Relaxed surfaces of ScPbAu (F-43m)

Miller indices refer to the conventional cell with roughly a = 6.5 Å. A slab's termination, or an adsorbate's site, needn't be the most stable one. Unless it was free, the lattice is the bulk crystal's, which may come from another functional.

A (100) slab (10 Au, 10 Pb and 10 Sc atoms), relaxed in r2SCAN:
30
Lattice="6.5764 0 0 0 6.5764 0 0 0 31.3411" pbc="T T F"
Au 1.644 4.932 7.94
Pb 3.484 0.195 8.891
Pb 6.381 3.093 8.891
Sc 6.518 0.059 9.246
Sc 3.347 3.229 9.246
Au 1.644 1.644 10.747
Au 4.932 4.932 10.747
Sc 3.288 0 12.351
Sc 0 3.289 12.351
Pb 3.287 3.29 12.405
Pb 0.001 6.575 12.405
Au 4.932 1.644 14.023
Au 1.644 4.932 14.028
Sc 0 0 15.671
Pb 3.291 0 15.671
Sc 3.288 3.288 15.671
Pb 6.574 3.288 15.671
Au 1.644 1.644 17.314
Au 4.932 4.932 17.318
Pb 0.001 0.001 18.936
Pb 3.287 3.287 18.936
Sc 3.288 0 18.99
Sc 0 3.288 18.99
Au 4.932 1.644 20.594
Au 1.644 4.932 20.594
Sc 3.347 3.347 22.095
Sc 6.518 6.517 22.095
Pb 6.381 3.483 22.45
Pb 3.484 6.382 22.45
Au 1.644 1.644 23.401

A (100) slab (5 Au, 5 Pb and 5 Sc atoms), relaxed in r2SCAN with the first 6 atoms held:
15
Lattice="4.6502 0 0 0 4.6502 0 0 0 29.697" pbc="T T F"
Au 2.325 0 12.382
Sc 0 0 14.026
Pb 2.325 2.325 14.026
Au 0 2.325 15.671
Pb 0 0 17.315
Sc 2.325 2.325 17.315
Pb 2.325 2.325 7.271
Sc 0 0 7.578
Au 0 2.325 9.103
Sc 2.325 2.325 10.705
Pb 0 0 10.758
Au 2.325 0 18.957
Sc 0 0 20.536
Pb 2.325 2.325 20.697
Au 0 2.325 22.124

A (110) slab (7 Au, 7 Pb and 7 Sc atoms), relaxed in r2SCAN:
21
Lattice="4.6502 0 0 0 6.5764 0 0 0 28.8507" pbc="T T F"
Pb 0 3.531 7.051
Au 2.325 1.784 7.519
Sc 0 0.163 7.666
Au 0 4.835 9.736
Sc 2.325 3.23 9.772
Pb 2.325 6.502 9.764
Au 2.325 1.572 12.106
Pb 0 3.229 12.093
Sc 0 6.511 12.091
Sc 2.325 3.214 14.425
Au 0 4.862 14.425
Pb 2.325 6.497 14.425
Au 2.325 1.572 16.745
Pb 0 3.229 16.758
Sc 0 6.511 16.759
Sc 2.325 3.23 19.079
Au 0 4.835 19.115
Pb 2.325 6.502 19.087
Sc 0 0.163 21.185
Au 2.325 1.784 21.332
Pb 0 3.531 21.799

A (111) slab (4 Au, 4 Pb and 4 Sc atoms), relaxed in r2SCAN with the first 6 atoms held:
12
Lattice="4.6502 0 0 -2.3251 4.0272 0 0 0 28.1892" pbc="T T F"
Pb 2.325 1.342 11.247
Au 0 0 12.196
Sc 0 2.685 13.145
Pb 0 0 15.044
Au 0 2.685 15.993
Sc 2.325 1.342 16.942
Pb 0 2.685 7.603
Au 2.325 1.342 8.4
Sc 0 0 9.284
Pb 0 2.685 18.834
Au 2.325 1.342 19.965
Sc 0 0 20.494

A (210) slab (20 Au, 20 Pb and 20 Sc atoms), relaxed in r2SCAN with the first 26 atoms held:
60
Lattice="8.0545 0 0 -2.6848 12.0069 0 0 0 29.6054" pbc="T T F"
Au 0 1.801 11.862
Au 2.685 7.804 11.862
Sc 5.37 1.201 12.597
Pb 6.712 4.202 12.597
Sc 0 7.204 12.597
Pb 1.342 10.206 12.597
Au 4.027 3.602 13.332
Au -1.342 9.606 13.332
Pb 0 0 14.067
Sc 1.342 3.002 14.067
Pb 2.685 6.003 14.067
Sc 4.027 9.005 14.067
Au 0 5.403 14.803
Au 2.685 11.407 14.803
Pb 4.027 1.801 15.538
Sc 5.37 4.803 15.538
Pb -1.342 7.804 15.538
Sc 0 10.806 15.538
Au 1.342 1.201 16.273
Au 4.027 7.204 16.273
Sc 6.712 0.6 17.008
Pb 0 3.602 17.008
Sc 1.342 6.604 17.008
Pb 2.685 9.606 17.008
Au 5.37 3.002 17.744
Au 0 9.005 17.744
Pb 4.843 6.09 7.891
Pb 0.041 10.92 7.993
Sc 3.761 1.675 8.333
Sc -0.93 8.214 8.6
Au 2.81 4.218 8.875
Au 5.32 10.336 8.943
Au 5.638 3.618 8.988
Pb 6.656 0.842 9.43
Pb 1.503 6.707 9.429
Sc 2.558 9.658 9.643
Sc 0.212 3.727 9.802
Au -1.3 6.013 10.324
Au 1.338 11.998 10.439
Sc 4.058 5.42 11.132
Pb 5.329 8.426 11.125
Sc -1.365 11.418 11.072
Pb 2.696 2.402 11.168
Sc 2.686 2.405 18.513
Pb 3.982 5.379 18.453
Sc 5.38 8.425 18.488
Pb -1.281 11.421 18.456
Au 4.019 10.805 19.183
Au 1.306 4.84 19.275
Sc 6.681 4.394 19.786
Sc 1.434 10.163 20.002
Pb 5.631 1.356 20.195
Pb -0.049 7.358 20.155
Au 0.399 2.367 20.576
Au 5.285 6.748 20.61
Au 2.841 0.587 20.784
Sc 2.602 6.59 21.086
Sc -2.453 11.682 21.224
Pb 2.766 3.439 21.661
Pb 4.011 9.166 21.666
